Relaxed point defects in Ga2AsP (I-42d)

Each is one defect in a periodic cell, named by the atoms that it adds and removes. Nearby atoms may have rearranged, and its site needn't be the most stable one. Unless it was free, the lattice is the bulk crystal's, which may come from another functional.

Ga in place of one As atom (As31Ga65P32, charge -2), relaxed in r2SCAN:
128
Lattice="0 -11.115 -11.1075 -11.115 0 -11.1075 11.115 0 -11.1075" pbc="T T T"
Ga -0.002 -11.112 -33.305
Ga -1.385 -9.797 -29.191
As -2.772 -8.344 -27.779
Ga -4.236 -9.719 -26.384
Ga 1.322 -9.723 -26.39
Ga -1.327 -6.949 -26.386
As 2.78 -11.113 -24.995
P 0.002 -8.334 -24.993
As -2.776 -5.558 -24.991
Ga -6.973 -9.65 -23.609
Ga -1.392 -9.654 -23.606
Ga 4.175 -9.66 -23.601
Ga -4.17 -7.01 -23.606
Ga 1.39 -7.004 -23.603
Ga -1.395 -4.078 -23.605
As -5.569 -11.109 -22.218
As 0 -11.114 -22.216
P -8.322 -8.32 -22.196
P -2.781 -8.334 -22.212
P 2.78 -8.335 -22.216
As -0.001 -5.547 -22.215
P -2.795 -2.793 -22.198
Ga -9.687 -9.785 -20.889
Ga -1.428 -1.33 -20.89
Ga -4.11 -9.726 -20.826
Ga 1.46 -9.724 -20.824
Ga 7.046 -9.732 -20.829
Ga -7.013 -6.942 -20.831
Ga -1.456 -6.937 -20.827
Ga 4.107 -6.941 -20.826
Ga -4.103 -4.171 -20.832
Ga 1.457 -4.141 -20.824
P -8.322 -11.088 -19.425
P -2.78 -11.112 -19.435
As -11.085 -8.34 -19.445
As -5.559 -8.334 -19.431
As -0.002 -8.335 -19.436
As 5.563 -8.343 -19.45
P -8.336 -5.557 -19.431
P -2.78 -5.555 -19.432
P 2.777 -5.553 -19.444
As -5.555 -2.779 -19.431
As -0.029 -2.774 -19.444
P -2.792 -0.026 -19.425
Ga -9.745 -6.882 -18.051
Ga 6.947 -6.884 -18.055
Ga -1.372 -4.229 -18.051
Ga 4.168 -4.23 -18.055
Ga 1.386 -1.316 -18.082
Ga -6.937 -9.81 -18.04
Ga -1.388 -9.793 -18.039
Ga 4.172 -9.785 -18.049
Ga -4.167 -6.881 -18.047
Ga 1.392 -6.872 -18.049
Ga -6.949 -4.231 -18.046
Ga -4.178 -1.302 -18.039
P 5.55 -11.111 -16.653
As -8.331 -8.332 -16.666
As -2.778 -8.332 -16.654
As 2.774 -8.337 -16.662
P -5.558 -5.556 -16.656
P 0.001 -5.551 -16.663
P 5.558 -5.557 -16.668
P 11.114 -5.561 -16.662
As -8.337 -2.78 -16.653
As -2.784 -2.78 -16.665
As 2.773 -2.769 -16.672
P 0.001 0.001 -16.67
P -0.001 -11.114 -16.648
Ga -4.228 -9.741 -15.265
Ga -6.883 -6.949 -15.266
Ga -1.304 -6.942 -15.275
Ga 4.234 -6.946 -15.276
Ga -9.812 -4.169 -15.273
Ga -4.234 -4.163 -15.266
Ga 1.328 -4.165 -15.278
Ga 6.881 -4.169 -15.276
Ga -6.888 -1.37 -15.264
Ga -1.321 -1.39 -15.283
Ga 4.237 -1.395 -15.277
Ga 1.323 -9.722 -15.245
As -2.775 -11.09 -13.876
P -5.553 -8.336 -13.885
P -0.016 -8.32 -13.893
P 5.557 -8.335 -13.885
As -2.782 -5.563 -13.886
As 2.776 -5.556 -13.884
As -8.334 -5.549 -13.885
P -11.1 -2.791 -13.892
P -5.562 -2.776 -13.884
P -0.001 -2.779 -13.886
P 5.559 -2.778 -13.885
As -8.343 -0.022 -13.875
As -2.778 0 -13.887
Ga -4.164 -7.021 -12.478
Ga 1.394 -7.034 -12.497
Ga -6.952 -4.09 -12.477
Ga -1.391 -4.109 -12.496
Ga 4.171 -4.103 -12.5
Ga -4.175 -1.452 -12.494
Ga 1.393 -1.458 -12.498
Ga 6.971 -1.461 -12.502
Ga -1.316 -9.701 -12.435
Ga -9.803 -1.41 -12.433
P -2.778 -8.335 -11.126
As -5.558 -5.556 -11.118
As 0 -5.565 -11.108
As 5.557 -5.557 -11.104
P -8.338 -2.778 -11.126
P -2.78 -2.779 -11.108
P 2.781 -2.78 -11.105
As 5.568 -0.003 -11.11
Ga -1.456 -6.973 -9.716
Ga -4.106 -4.173 -9.719
Ga 1.456 -4.176 -9.72
Ga -7.045 -1.382 -9.722
Ga -1.459 -1.389 -9.716
Ga 4.11 -1.388 -9.719
P -2.776 -5.561 -8.336
As -5.563 -2.771 -8.342
As 0.002 -2.779 -8.329
P 2.78 -0.001 -8.327
Ga -1.393 -4.24 -6.941
Ga -4.172 -1.328 -6.941
Ga 1.387 -1.319 -6.931
As -2.774 -2.776 -5.554
P -5.551 -0.002 -5.546
Ga -1.325 -1.39 -4.137

Ga in place of one P atom (As32Ga65P31, charge -2), relaxed in r2SCAN:
128
Lattice="0 -11.115 -11.1075 -11.115 0 -11.1075 11.115 0 -11.1075" pbc="T T T"
Ga -1.376 -9.845 -29.154
P 0.004 -5.565 -27.767
Ga -4.211 -9.727 -26.383
Ga 1.291 -9.722 -26.398
Ga -1.314 -6.977 -26.383
As 2.783 -11.092 -24.985
P 0.023 -8.313 -24.962
P 5.556 -8.334 -24.987
Ga -6.943 -9.658 -23.608
Ga -1.389 -9.659 -23.623
Ga 4.17 -9.675 -23.601
Ga -4.163 -7.017 -23.611
Ga 1.384 -7.002 -23.591
Ga -1.392 -4.107 -23.606
P -2.776 -8.34 -22.217
P 2.784 -8.335 -22.214
As 0.001 -5.555 -22.212
As 5.557 -5.558 -22.213
P 2.779 -2.782 -22.212
As -0.001 -0.002 -22.211
Ga -9.653 -9.723 -20.814
Ga -4.1 -9.726 -20.83
Ga 1.456 -9.726 -20.831
Ga 7.003 -9.735 -20.836
Ga -7.011 -6.948 -20.832
Ga -1.457 -6.947 -20.83
Ga 4.1 -6.948 -20.82
Ga -4.102 -4.17 -20.83
Ga 1.441 -4.169 -20.824
Ga -1.464 -1.396 -20.815
P 8.307 -11.107 -19.469
P 2.779 -11.113 -19.438
As -5.557 -8.34 -19.44
As 0.002 -8.336 -19.437
As 5.561 -8.331 -19.435
As 11.097 -8.332 -19.449
P -2.779 -5.561 -19.442
P 2.78 -5.555 -19.439
P 8.332 -5.562 -19.437
As 0.014 -2.785 -19.448
As 5.552 -2.786 -19.434
Ga -6.965 -9.794 -18.05
Ga -1.389 -9.792 -18.051
Ga -9.724 -6.897 -18.055
Ga -4.167 -6.882 -18.056
Ga -6.949 -4.237 -18.056
Ga -1.39 -4.222 -18.055
Ga -4.153 -1.326 -18.052
Ga 4.177 -9.794 -18.049
Ga 1.388 -6.872 -18.049
Ga 6.946 -6.875 -18.024
Ga 4.167 -4.243 -18.024
Ga 1.369 -1.275 -18.044
As -2.778 -8.339 -16.66
As 2.777 -8.338 -16.666
As 8.336 -8.335 -16.689
P -5.557 -5.558 -16.672
P -0.004 -5.555 -16.661
P 5.557 -5.558 -16.658
As 2.779 -2.781 -16.689
P -5.552 -0.003 -16.661
P 5.552 -0.001 -16.661
As -8.317 -8.316 -16.645
As -2.797 -2.8 -16.647
Ga -0.004 -0.001 -16.642
Ga -4.244 -9.725 -15.274
Ga 1.324 -9.724 -15.273
Ga -6.866 -6.941 -15.287
Ga -1.324 -6.943 -15.272
Ga 4.238 -6.95 -15.272
Ga -9.792 -4.175 -15.272
Ga -4.247 -4.175 -15.289
Ga 6.877 -4.169 -15.272
Ga 1.316 -4.142 -15.277
Ga -6.871 -1.393 -15.274
Ga -1.291 -1.399 -15.286
Ga 4.211 -1.39 -15.274
As -2.779 -11.113 -13.889
P -0.002 -8.337 -13.885
P 5.561 -8.34 -13.891
As -8.33 -5.56 -13.884
As -2.785 -5.558 -13.884
As 2.774 -5.556 -13.896
As 8.342 -5.562 -13.895
P -5.555 -2.783 -13.881
P -0.02 -2.809 -13.852
P 5.554 -2.778 -13.89
As -2.783 -0.024 -13.877
Ga -1.39 -9.662 -12.491
Ga -4.165 -7.018 -12.495
Ga 1.394 -7.011 -12.499
Ga -6.95 -4.099 -12.496
Ga -1.384 -4.116 -12.482
Ga 4.164 -4.102 -12.502
Ga -9.725 -1.456 -12.492
Ga 1.391 -1.459 -12.516
Ga 6.942 -1.459 -12.501
Ga -4.17 -1.441 -12.493
P -2.779 -8.335 -11.104
P 2.782 -8.337 -11.116
As 0.002 -5.563 -11.105
As 5.559 -5.558 -11.117
P -2.784 -2.782 -11.106
P 2.776 -2.78 -11.11
P 8.333 -2.782 -11.118
As -5.556 0.001 -11.109
As 0.002 -0.001 -11.113
As 5.555 -0.002 -11.109
Ga -1.442 -6.945 -9.717
Ga -4.101 -4.168 -9.713
Ga 1.458 -4.17 -9.722
Ga -7.004 -1.381 -9.727
Ga -1.454 -1.39 -9.724
Ga 4.099 -1.39 -9.723
P -8.311 -0.013 -8.36
P 2.78 -5.558 -8.336
As -0.002 -2.781 -8.328
As 5.555 -2.779 -8.334
P -2.777 -0.003 -8.33
Ga -1.387 -4.247 -6.94
Ga -4.176 -1.323 -6.942
Ga 1.39 -1.324 -6.944
As -2.777 -2.78 -5.558
As 2.778 -2.779 -5.553
P 0 -0.001 -5.554
Ga -1.324 -1.392 -4.165
P 0.002 -2.78 -2.778
As 2.779 -0.004 -2.782
